Relaxed crystal structures

NaTi2W2N5 (R-3m), relaxed in r2SCAN:
{"group": "R-3m", "cell": {"a": 2.933, "c": 40.743}, "sites": [["Na", "3b", 0, 0, 0.5], ["Ti", "6c", 0, 0, 0.3621], ["W", "6c", 0, 0, 0.0951], ["N", "3a", 0, 0, 0], ["N", "6c", 0, 0, 0.2712], ["N", "6c", 0, 0, 0.2087]]}

CsTi6W6N15 (P-31m), relaxed in r2SCAN:
{"group": "P-31m", "cell": {"a": 5.08, "c": 15.359}, "sites": [["Cs", "1b", 0, 0, 0.5], ["Ti", "6k", 0.3338, 0, 0.0769], ["W", "2e", 0, 0, 0.2521], ["W", "4h", "1/3", "2/3", 0.2535], ["N", "1a", 0, 0, 0], ["N", "2c", "1/3", "2/3", 0], ["N", "6k", 0.6659, 0, 0.1632], ["N", "6k", 0.6676, 0, 0.3263]]}

KTi2W2N5 (R-3m), relaxed in r2SCAN:
{"group": "R-3m", "cell": {"a": 2.948, "c": 42.752}, "sites": [["K", "3b", 0, 0, 0.5], ["Ti", "6c", 0, 0, 0.3606], ["W", "6c", 0, 0, 0.0904], ["N", "3a", 0, 0, 0], ["N", "6c", 0, 0, 0.2742], ["N", "6c", 0, 0, 0.215]]}

KTi4N5 (R-3m), relaxed in r2SCAN:
{"group": "R-3m", "cell": {"a": 3.026, "c": 40.856}, "sites": [["K", "3b", 0, 0, 0.5], ["Ti", "6c", 0, 0, 0.3044], ["Ti", "6c", 0, 0, 0.0918], ["N", "3a", 0, 0, 0], ["N", "6c", 0, 0, 0.3924], ["N", "6c", 0, 0, 0.2186]]}

RbTi4N5 (R-3m), relaxed in r2SCAN:
{"group": "R-3m", "cell": {"a": 3.04, "c": 41.704}, "sites": [["Rb", "3b", 0, 0, 0.5], ["Ti", "6c", 0, 0, 0.3051], ["Ti", "6c", 0, 0, 0.0898], ["N", "3a", 0, 0, 0], ["N", "6c", 0, 0, 0.3911], ["N", "6c", 0, 0, 0.2212]]}

RbHf2Ti2N5 (R-3m), relaxed in r2SCAN:
{"group": "R-3m", "cell": {"a": 3.167, "c": 42.572}, "sites": [["Rb", "3b", 0, 0, 0.5], ["Ti", "6c", 0, 0, 0.3066], ["Hf", "6c", 0, 0, 0.0893], ["N", "3a", 0, 0, 0], ["N", "6c", 0, 0, 0.3892], ["N", "6c", 0, 0, 0.2204]]}

RbSc2Ti3N6 (P-3m1), relaxed in r2SCAN:
{"group": "P-3m1", "cell": {"a": 3.089, "c": 16.677}, "sites": [["Rb", "1b", 0, 0, 0.5], ["Ti", "1a", 0, 0, 0], ["Ti", "2d", "1/3", "2/3", 0.3087], ["Sc", "2d", "2/3", "1/3", 0.1519], ["N", "2d", "1/3", "2/3", 0.0716], ["N", "2c", 0, 0, 0.2288], ["N", "2d", "2/3", "1/3", 0.3631]]}

RbSc3Ti2N6 (P-3m1), relaxed in r2SCAN:
{"group": "P-3m1", "cell": {"a": 3.128, "c": 16.808}, "sites": [["Rb", "1b", 0, 0, 0.5], ["Sc", "1a", 0, 0, 0], ["Ti", "2d", "1/3", "2/3", 0.3109], ["Sc", "2d", "2/3", "1/3", 0.1558], ["N", "2d", "1/3", "2/3", 0.0777], ["N", "2c", 0, 0, 0.2319], ["N", "2d", "2/3", "1/3", 0.3639]]}

RbSc2HfTi2N6 (P-3m1), relaxed in r2SCAN:
{"group": "P-3m1", "cell": {"a": 3.132, "c": 16.853}, "sites": [["Rb", "1b", 0, 0, 0.5], ["Hf", "1a", 0, 0, 0], ["Ti", "2d", "1/3", "2/3", 0.3114], ["Sc", "2d", "2/3", "1/3", 0.1577], ["N", "2d", "1/3", "2/3", 0.0768], ["N", "2c", 0, 0, 0.2321], ["N", "2d", "2/3", "1/3", 0.3642]]}

RbSc3Ti3N7 (R3m), relaxed in r2SCAN:
{"group": "R3m", "cell": {"a": 3.102, "c": 57.809}, "sites": [["Rb", "3a", 0, 0, 0], ["Ti", "3a", 0, 0, 0.7218], ["Ti", "3a", 0, 0, 0.1442], ["Ti", "3a", 0, 0, 0.2783], ["Sc", "3a", 0, 0, 0.4337], ["Sc", "3a", 0, 0, 0.8545], ["Sc", "3a", 0, 0, 0.5664], ["N", "3a", 0, 0, 0.3729], ["N", "3a", 0, 0, 0.0782], ["N", "3a", 0, 0, 0.7901], ["N", "3a", 0, 0, 0.498], ["N", "3a", 0, 0, 0.2102], ["N", "3a", 0, 0, 0.922], ["N", "3a", 0, 0, 0.6272]]}

RbSc2Ti3N6 (P3m1), relaxed in r2SCAN:
{"group": "P3m1", "cell": {"a": 3.09, "c": 16.686}, "sites": [["Rb", "1a", 0, 0, 0], ["Ti", "1c", "2/3", "1/3", 0.1915], ["Ti", "1b", "1/3", "2/3", 0.3435], ["Ti", "1b", "1/3", "2/3", 0.8089], ["Sc", "1a", 0, 0, 0.4952], ["Sc", "1c", "2/3", "1/3", 0.652], ["N", "1b", "1/3", "2/3", 0.1366], ["N", "1a", 0, 0, 0.2717], ["N", "1c", "2/3", "1/3", 0.4141], ["N", "1b", "1/3", "2/3", 0.5726], ["N", "1a", 0, 0, 0.7291], ["N", "1c", "2/3", "1/3", 0.8631]]}

RbSc2Ti3N6 (P63/mmc), relaxed in r2SCAN:
{"group": "P6_3/mmc", "cell": {"a": 3.088, "c": 33.341}, "sites": [["Rb", "2b", 0, 0, 0.25], ["Ti", "2a", 0, 0, 0], ["Ti", "4f", "1/3", "2/3", 0.1544], ["Sc", "4f", "2/3", "1/3", 0.076], ["N", "4f", "1/3", "2/3", 0.0358], ["N", "4e", 0, 0, 0.1145], ["N", "4f", "2/3", "1/3", 0.1816]]}

RbSc2Ti3N6 (P21/m), relaxed in r2SCAN:
{"group": "P2_1/m", "cell": {"a": 5.292, "b": 3.094, "c": 21.61, "beta": 90.16}, "sites": [["Rb", "2e", 0.2482, 0.25, 0.3824], ["Ti", "2e", 0.2501, 0.25, 0], ["Ti", "2e", 0.584, 0.25, 0.2413], ["Ti", "2e", 0.9206, 0.25, 0.7608], ["Sc", "2e", 0.9174, 0.25, 0.1188], ["Sc", "2e", 0.5824, 0.25, 0.8808], ["N", "2e", 0.5833, 0.25, 0.0549], ["N", "2e", 0.9168, 0.25, 0.9451], ["N", "2e", 0.252, 0.25, 0.1758], ["N", "2e", 0.2479, 0.25, 0.8236], ["N", "2e", 0.9202, 0.25, 0.2792], ["N", "2e", 0.5845, 0.25, 0.7197]]}
